Relaxed structures: Cmcm ScSi(111) on Ia-3 Sc2O3(110)

5 cells of ScSi(111) on 2 of Sc2O3(110), with [3-1-2] along [1-1-1]; the film is strained by +3.0% and −4.1% in the plane and +0.8% along its normal. The learned potential PET-MAD placed the film on the substrate, for up to three pairs of terminations. DFT then relaxed up to 6 Å on each side of the interface, with the rest of the substrate held and the rest of the film rigid, and the same atoms of each slab alone.

The interface (144 O, 146 Sc and 50 Si atoms), relaxed in r2SCAN+rVV10:
340
Lattice="8.5228 0 0 2.8409 16.0708 0 0 0 46.08" pbc="T T F"
O 5.066 3.939 6.695
O 2.225 11.974 6.695
O 7.678 1.97 6.776
O 4.837 10.005 6.776
O 3.161 1.71 6.928
Sc 1.153 2.233 6.949
O 2.603 6.439 6.91
O 8.843 9.745 6.928
Sc 6.835 10.268 6.949
O 8.285 14.475 6.91
Sc 7.046 3.997 7.118
Sc 9.928 8.003 7.131
Sc 4.205 12.033 7.118
Sc 7.087 16.039 7.131
O 9.224 4.106 7.257
Sc 4.493 5.791 7.284
O 6.591 6.009 7.278
O 6.383 12.142 7.257
Sc 10.175 13.826 7.284
O 3.75 14.044 7.278
Sc 4.391 2.844 8.288
Sc 10.073 10.88 8.288
O 8.939 7.025 8.523
O 6.098 15.06 8.523
O 5.226 0.878 8.582
O 0.933 1.186 8.604
Sc 1.641 5.304 8.598
O 2.385 8.913 8.582
O 6.615 9.222 8.604
Sc 7.323 13.339 8.598
Sc 7.297 1.265 8.681
Sc 4.456 9.301 8.681
O 3.645 4.728 8.827
O 4.749 7.262 8.841
O 9.327 12.763 8.827
O 10.431 15.297 8.841
O 6.461 3.25 8.885
Sc 6.863 7.117 8.931
O 3.62 11.286 8.885
Sc 4.022 15.153 8.931
O 0.826 4.019 10.088
O 6.508 12.054 10.088
Sc 4.036 0.143 10.225
O 3.503 2.229 10.162
Sc 9.718 8.178 10.225
O 9.185 10.264 10.162
O 6.346 5.679 10.372
Sc 4.25 6.023 10.446
O 3.506 13.715 10.372
Sc 9.932 14.059 10.446
Sc 1.421 2.01 10.462
O 2.167 6.352 10.486
Sc 7.103 10.045 10.462
O 7.848 14.387 10.486
O 7.85 1.783 10.687
Sc 7.31 3.865 10.686
O 5.009 9.818 10.687
Sc 4.469 11.9 10.686
O 7.72 8.019 10.757
O 4.879 16.054 10.757
Sc 1.623 4.879 11.909
Sc 7.305 12.914 11.909
O 4.864 0.724 11.999
O 4.864 7.308 11.994
O 2.023 8.759 11.999
O 10.545 15.344 11.994
O 3.78 4.787 12.067
O 9.461 12.823 12.067
Sc 4.059 2.727 12.157
O 6.095 3.15 12.247
Sc 6.9 6.744 12.157
Sc 9.741 10.762 12.157
O 3.254 11.186 12.247
Sc 4.059 14.78 12.157
O 1.902 2.818 12.316
O 8.11 5.013 12.321
O 7.584 10.853 12.316
O 5.269 13.048 12.321
Sc 6.9 1.148 12.406
Sc 4.059 9.183 12.406
O 1.902 5.987 13.649
Sc 4.059 6.17 13.649
O 7.851 7.935 13.575
O 7.584 14.022 13.649
Sc 9.741 14.205 13.649
O 5.011 15.97 13.575
O 8.11 2.155 13.823
O 5.269 10.191 13.823
Sc 4.261 0 13.897
Sc 7.102 4.018 13.897
Sc 1.42 8.035 13.897
Sc 4.261 12.053 13.897
O 6.095 5.88 13.971
O 3.254 13.916 13.971
Sc 1.623 1.865 14.145
O 3.78 2.048 14.145
Sc 7.305 9.901 14.145
O 9.461 10.084 14.145
O 6.353 0.101 14.219
O 3.512 8.136 14.219
Sc 7.305 6.888 15.388
Sc 4.464 14.923 15.388
O 6.095 3.023 15.473
O 8.11 4.885 15.547
O 3.78 5.217 15.478
O 3.254 11.058 15.473
O 5.269 12.921 15.547
O 9.462 13.253 15.478
Sc 7.305 1.291 15.637
Sc 1.623 5.309 15.637
Sc 4.464 9.327 15.637
Sc 7.305 13.344 15.637
O 1.902 3.248 15.727
O 7.584 11.284 15.727
O 0.818 0.727 15.8
O 9.341 7.311 15.795
O 6.5 8.762 15.8
O 6.5 15.347 15.795
Sc 4.059 3.157 15.885
Sc 9.741 11.192 15.885
Sc 6.9 4.161 17.128
O 6.353 6.255 17.128
O 3.659 8.032 17.054
Sc 4.059 12.197 17.128
O 3.512 14.29 17.128
O 9.341 16.068 17.054
O 3.512 1.679 17.303
O 9.194 9.715 17.303
Sc 1.421 2.009 17.377
Sc 4.261 6.027 17.377
Sc 7.102 10.044 17.377
Sc 9.943 14.062 17.377
O 7.852 2.338 17.45
O 5.011 10.374 17.45
O 2.17 5.798 17.625
Sc 1.623 7.892 17.625
O 7.851 13.833 17.625
Sc 7.305 15.928 17.625
O 4.864 4.021 17.699
O 10.545 12.056 17.699
Sc 7.305 0.861 18.868
Sc 4.464 8.896 18.868
O 0.939 0.77 19.026
O 2.023 3.291 18.953
O 7.705 4.742 18.958
O 6.62 8.805 19.026
O 7.705 11.326 18.953
O 4.864 12.777 18.958
Sc 4.059 2.727 19.116
Sc 6.9 6.744 19.116
Sc 9.741 10.762 19.116
Sc 4.059 14.78 19.116
O 8.935 7.168 19.206
O 6.095 15.203 19.206
O 5.269 0.995 19.28
O 4.743 6.836 19.275
O 2.428 9.03 19.28
O 10.425 14.871 19.275
Sc 1.218 5.165 19.364
Sc 6.9 13.201 19.364
O 5.011 3.917 20.534
O 2.17 11.952 20.534
O 7.584 1.969 20.608
Sc 1.218 2.152 20.608
O 4.743 10.005 20.608
Sc 6.9 10.188 20.608
O 2.428 6.173 20.782
O 8.11 14.208 20.782
Sc 4.261 0 20.856
O 3.254 1.862 20.93
Sc 7.102 4.018 20.856
Sc 1.421 8.035 20.856
O 8.935 9.898 20.93
Sc 4.261 12.053 20.856
Sc 4.464 5.883 21.104
O 6.62 6.066 21.104
Sc 10.146 13.919 21.104
O 3.78 14.101 21.104
O 9.194 4.119 21.178
O 6.353 12.154 21.178
Sc 4.484 2.873 22.309
O 0.958 1.162 22.424
O 8.949 7.022 22.439
O 6.608 9.249 22.432
Sc 10.137 10.903 22.358
O 6.082 15.079 22.412
O 5.285 0.867 22.466
O 2.415 8.9 22.527
Sc 7.316 1.275 22.562
Sc 1.661 5.294 22.584
Sc 4.45 9.344 22.568
Sc 7.296 13.348 22.586
O 6.522 3.289 22.738
O 4.74 7.289 22.667
O 3.644 11.341 22.745
O 9.317 12.754 22.74
O 10.416 15.284 22.685
O 3.69 4.766 22.761
Sc 6.902 7.194 22.808
Sc 4.048 15.2 22.81
O 3.489 2.237 23.975
O 0.92 3.93 24.027
O 6.473 12.088 24.017
Sc 4.09 0.136 24.052
Sc 9.738 8.147 24.105
O 9.172 10.238 24.125
O 6.363 5.72 24.208
O 3.487 13.728 24.228
Sc 7.058 10.072 24.335
Sc 9.885 14.001 24.346
Sc 1.475 1.944 24.363
Sc 4.291 6.099 24.351
O 2.16 6.304 24.418
O 7.843 14.397 24.367
O 7.905 1.752 24.52
Sc 7.362 3.912 24.545
O 4.972 9.854 24.543
O 7.713 8.06 24.629
Sc 4.462 11.943 24.592
O 4.884 16.037 24.701
O 4.998 0.878 25.689
Sc 1.638 4.783 25.751
Sc 4.217 2.738 25.871
O 4.961 7.364 25.863
O 9.335 12.729 25.903
Sc 7.218 12.983 25.855
O 6.183 3.235 26.034
O 3.787 4.818 25.96
Sc 6.945 6.787 25.973
O 2.051 8.591 25.983
Sc 4.015 14.745 25.959
O 10.499 15.174 25.968
Sc 6.918 1.046 26.089
O 8.162 5.093 26.11
Sc 9.568 10.686 26.113
O 3.192 11.167 26.09
Sc 3.986 9.099 26.153
O 7.314 10.873 26.243
O 5.204 13.135 26.24
O 2.183 2.557 26.291
Si 3.823 5.314 27.699
Sc 9.843 13.832 27.689
Si 3.16 11.662 27.818
Sc 6.698 4.09 27.87
Sc 2.429 1.184 28.027
Sc 1.872 7.556 27.963
Si 7.304 15.057 27.976
Si 7.888 8.521 28.072
Sc 6.27 10.643 28.082
Si 8.351 2.049 28.214
Sc 4.92 13.791 28.739
Sc 5.406 7.415 28.786
Si 2.952 15.862 28.844
Si 4.073 3.191 28.9
Si 8.019 6.321 28.922
Si 3.532 9.539 28.898
Sc 1.448 4.265 28.968
Si 7.531 12.841 28.956
Sc 5.955 1.001 29.056
Sc 9.449 10.632 29.12
Si 1.776 0.11 30.614
Si 5.76 3.384 30.618
Si 1.245 6.584 30.644
Si 5.239 9.763 30.631
Si 9.237 13.006 30.648
Sc 7.78 8.589 30.832
Sc 3.27 11.776 30.834
Sc 7.198 15.029 30.827
Sc 8.351 2.162 30.888
Sc 3.795 5.39 30.869
Sc 3.194 2.299 31.402
Sc 2.65 8.731 31.429
Sc 6.641 11.929 31.429
Sc 7.204 5.505 31.454
Si 4.656 13.961 31.535
Sc 10.611 15.15 31.459
Si 5.767 1.115 31.636
Si 1.233 4.348 31.61
Si 5.222 7.538 31.553
Si 9.182 10.775 31.669
Si 7.484 1.351 33.305
Si 2.938 4.565 33.305
Si 6.915 7.779 33.305
Si 2.37 10.993 33.305
Si 6.347 14.207 33.305
Sc 1.514 0.188 33.445
Sc 5.491 3.402 33.445
Sc 9.469 6.617 33.445
Sc 4.923 9.831 33.445
Sc 8.9 13.045 33.445
Sc 4.936 0.271 34.072
Sc 8.914 3.485 34.072
Sc 4.368 6.699 34.072
Sc 8.345 9.913 34.072
Sc 3.8 13.127 34.072
Si 2.945 2.323 34.211
Si 6.923 5.537 34.211
Si 2.377 8.751 34.211
Si 6.355 11.966 34.211
Si 10.332 15.18 34.211
Si 4.621 2.567 35.904
Si 8.598 5.781 35.904
Si 4.053 8.995 35.904
Si 8.03 12.209 35.904
Si 3.485 15.424 35.904
Sc 7.194 1.397 36.058
Sc 2.648 4.611 36.058
Sc 6.625 7.825 36.058
Sc 2.08 11.039 36.058
Sc 6.057 14.253 36.058
Sc 2.046 1.502 36.678
Sc 6.024 4.716 36.678
Sc 1.478 7.93 36.678
Sc 5.456 11.144 36.678
Sc 9.433 14.359 36.678
Si 4.64 0.34 36.799
Si 8.617 3.554 36.799
Si 4.071 6.768 36.799
Si 8.049 9.982 36.799
Si 3.503 13.197 36.799
Si 6.262 0.529 38.609
Sc 4.316 2.66 38.627
Si 1.716 3.744 38.609
Sc 8.294 5.874 38.627
Si 5.694 6.958 38.609
Sc 3.748 9.088 38.627
Si 9.671 10.172 38.609
Sc 7.726 12.302 38.627
Si 5.125 13.386 38.609
Sc 3.18 15.516 38.627
Sc 7.748 2.716 39.211
Sc 3.203 5.93 39.211
Sc 7.18 9.144 39.211
Sc 2.635 12.358 39.211
Sc 6.612 15.572 39.211
Si 1.878 1.518 39.495
Si 5.855 4.732 39.495
Si 9.833 7.947 39.495
Si 5.287 11.161 39.495
Si 9.264 14.375 39.495

The strained slab of Cmcm ScSi(111) alone (50 Sc and 50 Si atoms), relaxed in r2SCAN+rVV10:
100
Lattice="8.5228 0 0 2.8409 16.0708 0 0 0 25.6" pbc="T T F"
Si 8.512 2.064 7.045
Si 3.967 5.278 7.045
Si 7.944 8.492 7.045
Si 3.399 11.706 7.045
Si 7.376 14.921 7.045
Sc 2.631 0.879 7.322
Sc 6.608 4.093 7.322
Sc 2.063 7.307 7.322
Sc 6.04 10.521 7.322
Sc 10.018 13.736 7.322
Sc 6.071 0.951 7.917
Si 4.127 3.06 7.902
Sc 1.525 4.165 7.917
Si 8.104 6.274 7.902
Sc 5.503 7.38 7.917
Si 3.559 9.488 7.902
Sc 9.48 10.594 7.917
Si 7.536 12.702 7.901
Sc 4.934 13.808 7.917
Si 2.991 15.916 7.901
Si 1.781 0.058 9.742
Si 5.758 3.273 9.742
Si 1.213 6.487 9.742
Si 5.19 9.701 9.742
Si 9.167 12.915 9.742
Sc 8.344 2.098 9.861
Sc 3.798 5.313 9.861
Sc 7.776 8.527 9.861
Sc 3.23 11.741 9.861
Sc 7.208 14.955 9.861
Sc 3.208 2.221 10.483
Sc 7.185 5.435 10.483
Sc 2.64 8.649 10.483
Sc 6.617 11.863 10.483
Sc 10.595 15.077 10.483
Si 5.775 1.032 10.632
Si 1.23 4.246 10.632
Si 5.207 7.46 10.632
Si 9.185 10.674 10.632
Si 4.639 13.888 10.632
Si 7.462 1.272 12.348
Si 2.916 4.487 12.348
Si 6.894 7.701 12.348
Si 2.348 10.915 12.348
Si 6.325 14.129 12.348
Sc 1.492 0.11 12.488
Sc 5.469 3.324 12.488
Sc 9.447 6.538 12.488
Sc 4.901 9.752 12.488
Sc 8.879 12.966 12.488
Sc 4.914 0.192 13.116
Sc 8.892 3.406 13.116
Sc 4.346 6.62 13.116
Sc 8.323 9.835 13.116
Sc 3.778 13.049 13.116
Si 2.924 2.244 13.254
Si 6.901 5.459 13.254
Si 2.355 8.673 13.254
Si 6.333 11.887 13.254
Si 10.31 15.101 13.254
Si 4.599 2.488 14.947
Si 8.576 5.703 14.947
Si 4.031 8.917 14.947
Si 8.008 12.131 14.947
Si 3.463 15.345 14.947
Sc 7.172 1.318 15.101
Sc 2.626 4.532 15.101
Sc 6.604 7.747 15.101
Sc 2.058 10.961 15.101
Sc 6.035 14.175 15.101
Sc 2.025 1.423 15.721
Sc 6.002 4.638 15.721
Sc 1.456 7.852 15.721
Sc 5.434 11.066 15.721
Sc 9.411 14.28 15.721
Si 4.618 0.261 15.842
Si 8.595 3.475 15.842
Si 4.049 6.69 15.842
Si 8.027 9.904 15.842
Si 3.481 13.118 15.842
Si 6.24 0.451 17.652
Sc 4.295 2.581 17.67
Si 1.694 3.665 17.652
Sc 8.272 5.795 17.67
Si 5.672 6.879 17.652
Sc 3.726 9.01 17.67
Si 9.649 10.093 17.652
Sc 7.704 12.224 17.67
Si 5.104 13.307 17.652
Sc 3.158 15.438 17.67
Sc 7.726 2.637 18.254
Sc 3.181 5.851 18.254
Sc 7.158 9.066 18.254
Sc 2.613 12.28 18.254
Sc 6.59 15.494 18.254
Si 1.856 1.44 18.538
Si 5.833 4.654 18.538
Si 9.811 7.868 18.538
Si 5.265 11.082 18.538
Si 9.242 14.296 18.538

The interface (144 O, 146 Sc and 50 Si atoms), relaxed in r2SCAN+rVV10:
340
Lattice="8.5228 0 0 2.8409 16.0708 0 0 0 46.08" pbc="T T F"
O 0.885 1.275 6.683
O 8.838 6.831 6.677
O 6.566 9.31 6.683
O 5.997 14.866 6.677
O 5.252 0.991 6.768
Sc 4.626 2.942 6.799
O 3.568 4.7 6.84
O 2.411 9.026 6.768
Sc 10.308 10.978 6.799
O 9.25 12.736 6.84
Sc 7.327 1.28 6.984
O 6.525 3.292 6.996
Sc 1.642 5.369 6.961
O 4.826 7.355 7.04
Sc 4.486 9.315 6.984
O 3.684 11.327 6.996
Sc 7.324 13.404 6.961
O 10.508 15.391 7.04
Sc 6.908 7.319 7.128
Sc 4.067 15.355 7.128
Sc 4.08 0.155 8.182
O 0.819 4.048 8.163
Sc 9.762 8.191 8.182
O 6.501 12.084 8.163
O 3.53 2.274 8.322
O 9.212 10.309 8.322
Sc 4.32 6.022 8.422
Sc 10.002 14.057 8.422
Sc 1.431 2.044 8.486
O 6.374 5.714 8.472
Sc 7.113 10.079 8.486
O 3.533 13.749 8.472
O 2.201 6.366 8.589
O 7.883 14.401 8.589
O 2.016 0.049 8.842
Sc 7.308 3.912 8.783
O 7.698 8.085 8.842
Sc 4.467 11.947 8.783
O 7.886 1.825 8.851
O 5.045 9.86 8.851
O 4.854 0.717 10.083
Sc 1.647 4.875 10.054
O 4.861 7.302 10.1
O 2.013 8.752 10.083
Sc 7.329 12.911 10.054
O 10.543 15.338 10.1
O 3.778 4.79 10.171
O 9.46 12.826 10.171
Sc 4.061 2.735 10.297
Sc 6.884 6.75 10.271
Sc 9.743 10.771 10.297
Sc 4.043 14.786 10.271
O 1.901 2.85 10.43
O 6.09 3.157 10.354
O 8.123 5.02 10.429
O 7.583 10.886 10.43
O 3.248 11.193 10.354
O 5.282 13.055 10.429
Sc 6.887 1.134 10.521
Sc 4.046 9.169 10.521
O 1.902 5.987 11.739
Sc 4.059 6.17 11.739
O 7.851 7.935 11.666
O 7.584 14.022 11.739
Sc 9.741 14.205 11.739
O 5.011 15.97 11.666
O 8.11 2.155 11.914
O 5.269 10.191 11.914
Sc 4.261 0 11.988
Sc 7.102 4.018 11.988
Sc 1.42 8.035 11.988
Sc 4.261 12.053 11.988
O 6.095 5.88 12.062
O 3.254 13.916 12.062
Sc 1.623 1.865 12.236
O 3.78 2.048 12.236
Sc 7.305 9.901 12.236
O 9.461 10.084 12.236
O 6.353 0.101 12.31
O 3.512 8.136 12.31
Sc 7.305 6.888 13.479
Sc 4.464 14.923 13.479
O 6.095 3.023 13.564
O 8.11 4.885 13.638
O 3.78 5.217 13.569
O 3.254 11.058 13.564
O 5.269 12.921 13.638
O 9.462 13.253 13.569
Sc 7.305 1.291 13.728
Sc 1.623 5.309 13.728
Sc 4.464 9.327 13.728
Sc 7.305 13.344 13.728
O 1.902 3.248 13.817
O 7.584 11.284 13.817
O 0.818 0.727 13.891
O 9.341 7.311 13.886
O 6.5 8.762 13.891
O 6.5 15.347 13.886
Sc 4.059 3.157 13.976
Sc 9.741 11.192 13.976
O 3.659 8.032 15.145
O 9.341 16.068 15.145
Sc 6.9 4.161 15.219
O 6.353 6.255 15.219
Sc 4.059 12.197 15.219
O 3.512 14.29 15.219
O 3.512 1.679 15.394
O 9.194 9.715 15.394
Sc 1.421 2.009 15.467
O 7.852 2.338 15.541
Sc 4.261 6.027 15.467
Sc 7.102 10.044 15.467
O 5.011 10.374 15.541
Sc 9.943 14.062 15.467
O 2.17 5.798 15.716
Sc 1.623 7.892 15.716
O 7.851 13.833 15.716
Sc 7.305 15.928 15.716
O 4.864 4.021 15.789
O 10.545 12.056 15.789
Sc 7.305 0.861 16.959
O 2.023 3.291 17.043
O 7.705 4.742 17.049
Sc 4.464 8.896 16.959
O 7.705 11.326 17.043
O 4.864 12.777 17.049
O 0.939 0.77 17.117
O 6.62 8.805 17.117
Sc 4.059 2.727 17.207
Sc 6.9 6.744 17.207
Sc 9.741 10.762 17.207
Sc 4.059 14.78 17.207
O 8.935 7.168 17.297
O 6.095 15.203 17.297
O 5.269 0.995 17.371
O 4.743 6.836 17.365
O 2.428 9.03 17.371
O 10.425 14.871 17.365
Sc 1.218 5.165 17.455
Sc 6.9 13.201 17.455
O 5.011 3.917 18.625
O 2.17 11.952 18.625
O 7.584 1.969 18.698
Sc 1.218 2.152 18.698
O 4.743 10.005 18.698
Sc 6.9 10.188 18.698
Sc 4.261 0 18.947
Sc 7.102 4.018 18.947
O 2.428 6.173 18.873
Sc 1.421 8.035 18.947
Sc 4.261 12.053 18.947
O 8.11 14.208 18.873
O 3.254 1.862 19.02
O 8.935 9.898 19.02
Sc 4.464 5.883 19.195
O 6.62 6.066 19.195
Sc 10.146 13.919 19.195
O 3.78 14.101 19.195
O 9.194 4.119 19.269
O 6.353 12.154 19.269
Sc 4.464 2.87 20.438
Sc 10.146 10.905 20.438
O 0.939 1.2 20.528
O 8.935 7.04 20.523
O 6.62 9.235 20.528
O 6.095 15.076 20.523
O 5.269 0.867 20.596
O 2.428 8.903 20.596
Sc 7.305 1.291 20.686
Sc 1.623 5.309 20.686
Sc 4.464 9.327 20.686
Sc 7.305 13.344 20.686
O 6.5 3.294 20.845
O 4.743 7.266 20.776
O 3.659 11.329 20.845
O 10.425 15.301 20.776
O 3.659 4.745 20.85
Sc 6.9 7.174 20.935
O 9.341 12.78 20.85
Sc 4.059 15.21 20.935
O 0.791 4.018 22.069
O 6.494 12.051 22.103
Sc 4.058 0.15 22.202
O 3.529 2.228 22.175
Sc 9.742 8.165 22.163
O 9.197 10.249 22.165
Sc 1.416 2.005 22.376
O 6.338 5.71 22.36
Sc 4.24 6.064 22.421
O 2.157 6.36 22.445
Sc 7.122 10.038 22.411
O 3.547 13.745 22.363
Sc 9.97 14.057 22.423
O 7.867 14.407 22.509
Sc 7.294 3.859 22.643
O 2.03 0.004 22.724
O 7.838 1.766 22.654
O 5.014 9.803 22.671
Sc 4.478 11.944 22.653
O 7.705 8.028 22.813
O 3.792 4.716 23.864
Sc 1.645 4.887 23.864
Sc 7.333 12.91 23.933
O 2.087 8.737 23.997
O 9.473 12.788 24.028
O 10.586 15.299 23.997
O 4.771 0.768 24.129
O 4.8 7.269 24.103
Sc 9.76 10.746 24.148
O 1.867 2.783 24.209
Sc 4.017 2.757 24.166
O 6.096 3.119 24.244
Sc 6.778 6.686 24.208
O 3.275 11.188 24.248
Sc 4.115 14.865 24.229
O 8.131 5.003 24.308
O 7.595 10.834 24.286
Sc 6.881 1.106 24.414
Sc 4.129 9.16 24.356
O 5.271 13.045 24.363
O 2.095 6.189 25.353
O 2.261 0.15 25.512
O 7.602 13.986 25.622
Sc 9.725 14.151 25.626
O 7.604 7.832 25.746
Sc 9.701 7.886 25.695
O 8.099 2.044 25.767
Sc 7.24 3.949 25.773
Sc 3.957 5.554 25.789
O 5.239 10.162 25.778
Sc 4.293 11.98 25.806
O 6.021 5.592 25.911
Sc 1.556 1.957 26.011
Sc 7.273 9.862 26.041
O 9.473 9.957 26.008
O 3.305 13.903 25.973
Sc 7.131 15.882 25.954
O 9.244 16.034 26.089
O 3.22 3.612 26.227
O 2.408 8.166 27.337
Sc 6.668 6.814 27.555
Si 3.316 14.419 27.703
Sc 7.088 0.546 27.91
Sc 10.275 10.144 27.925
Si 4.503 1.675 28.041
Si 8.591 4.861 28.044
Si 4.084 8.039 27.951
Sc 2.73 3.73 28.208
Si 7.827 11.411 28.183
Sc 6.087 13.399 28.323
Si 3.45 12.233 28.712
Si 8.731 2.596 28.82
Sc 5.391 10.249 28.802
Sc 2.095 0.47 28.882
Si 4.146 5.848 28.886
Sc 1.514 7.033 28.896
Si 7.889 9.063 28.879
Si 7.519 15.528 28.923
Sc 6.123 3.751 28.969
Sc 9.465 13.422 28.96
Si 5.817 6.094 30.595
Si 9.733 9.299 30.605
Si 9.243 15.739 30.64
Si 1.805 2.826 30.67
Si 5.16 12.506 30.667
Sc 4.394 1.685 30.82
Sc 8.389 4.89 30.829
Sc 3.813 8.102 30.812
Sc 7.736 11.349 30.844
Sc 3.25 14.506 30.816
Sc 7.777 1.823 31.4
Sc 3.24 5.009 31.436
Sc 7.185 8.25 31.436
Sc 2.63 11.458 31.386
Sc 6.628 14.666 31.422
Si 1.805 0.609 31.576
Si 5.801 3.853 31.593
Si 9.761 7.07 31.574
Si 5.195 10.264 31.562
Si 9.2 13.507 31.598
Si 3.505 0.865 33.287
Si 7.483 4.079 33.287
Si 2.937 7.293 33.287
Si 6.914 10.508 33.287
Si 10.892 13.722 33.287
Sc 1.513 2.917 33.427
Sc 5.49 6.131 33.427
Sc 9.468 9.345 33.427
Sc 4.922 12.559 33.427
Sc 8.899 15.773 33.427
Sc 4.935 2.999 34.054
Sc 8.912 6.213 34.054
Sc 4.367 9.427 34.054
Sc 8.344 12.642 34.054
Sc 3.799 15.856 34.054
Si 7.49 1.837 34.193
Si 2.945 5.051 34.193
Si 6.922 8.266 34.193
Si 2.376 11.48 34.193
Si 6.354 14.694 34.193
Si 0.643 2.081 35.886
Si 4.62 5.295 35.886
Si 8.597 8.51 35.886
Si 4.052 11.724 35.886
Si 8.029 14.938 35.886
Sc 3.215 0.911 36.04
Sc 7.193 4.125 36.04
Sc 2.647 7.339 36.04
Sc 6.624 10.553 36.04
Sc 10.602 13.768 36.04
Sc 6.591 1.016 36.659
Sc 2.046 4.23 36.659
Sc 6.023 7.445 36.659
Sc 10 10.659 36.659
Sc 5.455 13.873 36.659
Si 4.638 3.068 36.781
Si 8.616 6.282 36.781
Si 4.07 9.497 36.781
Si 8.048 12.711 36.781
Si 3.502 15.925 36.781
Si 2.284 0.044 38.591
Sc 8.861 2.174 38.609
Si 6.261 3.258 38.591
Sc 4.315 5.388 38.609
Si 1.715 6.472 38.591
Sc 8.293 8.602 38.609
Si 5.693 9.686 38.591
Sc 3.747 11.817 38.609
Si 9.67 12.9 38.591
Sc 7.725 15.031 38.609
Sc 3.77 2.23 39.193
Sc 7.747 5.444 39.193
Sc 3.202 8.659 39.193
Sc 7.179 11.873 39.193
Sc 11.156 15.087 39.193
Si 6.422 1.033 39.477
Si 1.877 4.247 39.477
Si 5.854 7.461 39.477
Si 9.832 10.675 39.477
Si 5.286 13.889 39.477
